Relaxed structures from a DFT study of the aqueous cleavage of the Ge-Sn bond of GeF3-SnH3 (a cluster model of GeSn) by F⁻; 3 further explicit waters

They can include metastable forms and fragments. Learned potentials proposed many of the starting structures.

The reactants' complex (4 F, 1 Ge, 9 H, 3 O and 1 Sn atoms, charge -1, singlet), relaxed in B3LYP-D4 in a continuum of water:
18
pbc="F F F"
F 0.539 0.529 -2.197
Ge -0.622 -0.694 -1.603
F -1.817 0.422 -0.872
F -1.468 -1.009 -3.135
Sn 0.286 -2.757 -0.151
F 0.8 1.607 1.81
O -1.056 -0.191 2.096
O 2.507 0.987 -0.052
O -0.809 2.957 0.249
H 0.841 -3.796 -1.375
H -1.117 -3.271 0.65
H 1.488 -2.039 0.801
H -1.621 -0.045 1.323
H -0.33 0.487 1.997
H 1.857 1.216 0.67
H 1.956 0.878 -0.844
H -1.251 2.237 -0.229
H -0.184 2.481 0.86

The products' complex (4 F, 1 Ge, 9 H, 3 O and 1 Sn atoms, charge -1, singlet), relaxed in B3LYP-D4 in a continuum of water:
18
pbc="F F F"
F 1.052 -2.294 1.193
Ge -0.573 -1.717 0.602
F -0.748 -3.258 -0.369
F -1.413 -2.436 2.044
Sn 1.715 2.331 0.798
F -0.292 -0.126 1.448
O -2.093 -1.006 -0.174
O -1.18 0.751 -2.012
O 0.537 -0.973 -0.971
H 2.791 3.638 0.504
H 0.273 2.605 -0.079
H 1.396 2.247 2.475
H 2.473 0.89 0.265
H -2.573 -1.708 -0.64
H -1.017 1.615 -1.602
H 0.029 -0.26 -1.465
H -1.736 0.256 -1.358
H 1.359 -0.553 -0.658

An intermediate (4 F, 1 Ge, 9 H, 3 O and 1 Sn atoms, charge -1, singlet), relaxed in B3LYP-D4 in a continuum of water:
18
pbc="F F F"
F -2.047 -0.721 -0.228
Ge -0.83 -1.003 1.062
F -1.496 0.61 1.868
F -1.699 -1.929 2.327
Sn 1.684 -0.255 1.281
F -0.431 -2.645 0.183
O 0.4 -1.722 -2.34
O 0.463 1.062 -1.878
O -1.09 2.474 -0.057
H 2.574 -0.972 0.016
H 1.725 1.448 1.222
H 2.199 -0.833 2.806
H 0.394 -0.761 -2.136
H 0.134 -2.145 -1.501
H 1.37 1.3 -1.635
H -1.298 1.861 0.684
H -0.103 1.539 -1.224
H -1.949 2.693 -0.448

An intermediate (4 F, 1 Ge, 9 H, 3 O and 1 Sn atoms, charge -1, singlet), relaxed in B3LYP-D4 in a continuum of water:
18
pbc="F F F"
F -1.472 -0.48 -0.99
Ge 0.244 -0.026 -1.751
F -0.578 -0.052 -3.355
F 1.805 0.615 -2.627
Sn 1.439 -2.113 -0.704
F -1.656 3.211 2.597
O -1.406 -0.958 1.639
O -0.199 1.492 1.708
O 0.022 1.621 -0.999
H 2.567 -2.717 -1.837
H 0.267 -3.296 -0.319
H 2.239 -1.578 0.71
H -1.473 -0.881 0.657
H -0.803 -1.703 1.788
H -0.609 0.595 1.807
H -0.095 1.597 0.727
H 0.765 2.187 -1.267
H -1.056 2.484 2.216

An intermediate (4 F, 1 Ge, 9 H, 3 O and 1 Sn atoms, charge -1, singlet), relaxed in B3LYP-D4 in a continuum of water:
18
pbc="F F F"
F -0.114 -0.393 1.844
Ge -0.98 -1.402 0.456
F -0.541 -2.991 1.29
F -2.474 -1.253 1.493
Sn 1.071 -1.237 -1.191
F -2.064 -2.269 -0.809
O 1.441 1.735 1.477
O 0.03 2.351 -0.768
O -1.816 0.492 -0.307
H 0.733 -0.201 -2.519
H 1.416 -2.804 -1.81
H 2.477 -0.654 -0.396
H 0.632 2.192 0.004
H 2.332 1.415 1.27
H 0.524 2.032 -1.54
H -1.137 1.212 -0.481
H 0.912 0.919 1.647
H -2.442 0.856 0.34

An intermediate (4 F, 1 Ge, 9 H, 3 O and 1 Sn atoms, charge -1, singlet), relaxed in B3LYP-D4 in a continuum of water:
18
pbc="F F F"
F 0.426 2.366 0.227
Ge 0.647 1.818 -1.44
F 1.774 2.757 -2.428
F 2.045 0.786 -0.876
Sn -1.856 0.013 2.484
F -0.721 2.88 -1.975
O -0.371 -1.748 -0.573
O 1.636 -1.283 0.865
O -0.152 0.349 -2.097
H -2.075 -1.176 1.104
H -0.117 -0.48 2.677
H -2.356 -1.28 3.643
H -1.117 -1.549 0.082
H 0.501 -1.652 0.011
H 1.135 -0.947 1.644
H 1.929 -0.479 0.384
H -0.334 -0.954 -1.207
H -0.995 0.579 -2.525

An intermediate (4 F, 1 Ge, 9 H, 3 O and 1 Sn atoms, charge -1, singlet), relaxed in B3LYP-D4 in a continuum of water:
18
pbc="F F F"
F 2.172 -1.406 3.06
Ge 1.784 -0.64 1.517
F 3.138 -0.119 0.51
F 1.735 0.977 2.303
Sn -0.24 1.25 -3.075
F 1.776 -2.241 0.698
O -1.069 -1.819 -0.713
O -1.002 1.827 0.781
O 0.02 -0.438 1.073
H 0.985 0.727 -1.861
H -1.18 2.118 -1.78
H -1.211 -0.259 -2.769
H -1.122 -1.22 -1.502
H -1.991 -2.011 -0.476
H -1.919 1.843 1.102
H -0.395 0.528 0.996
H -0.412 -1.056 0.338
H -1.068 1.938 -0.203

An intermediate (4 F, 1 Ge, 9 H, 3 O and 1 Sn atoms, charge -1, singlet), relaxed in B3LYP-D4 in a continuum of water:
18
pbc="F F F"
F 1.033 1.532 -1.704
Ge -0.719 1.107 -1.595
F -1.217 2.809 -1.885
F -2.41 0.579 -1.277
Sn 2.42 -0.546 1.718
F -0.807 0.63 -3.328
O -0.177 -0.786 -1.191
O -1.374 -0.387 1.918
O -0.579 1.434 0.33
H 0.987 -1.374 2.478
H 3.393 -2.052 1.916
H 1.878 -1.147 0.079
H 0.663 -0.91 -0.641
H -1.898 -1.054 1.445
H -0.534 -0.846 2.159
H -0.926 0.688 0.962
H -0.061 -1.322 -1.996
H 0.33 1.644 0.611

A reactant or product on its own (3 F, 1 Ge, 3 H and 1 Sn atoms, singlet), relaxed in B3LYP-D4 in a continuum of water:
8
pbc="F F F"
F -0.847 2.278 -0.746
Ge 0.2 1.126 0.12
F 0.111 1.844 1.748
F 1.783 1.776 -0.376
Sn -0.265 -1.49 -0.158
H 0.107 -1.752 -1.793
H 0.819 -2.17 0.957
H -1.908 -1.612 0.249
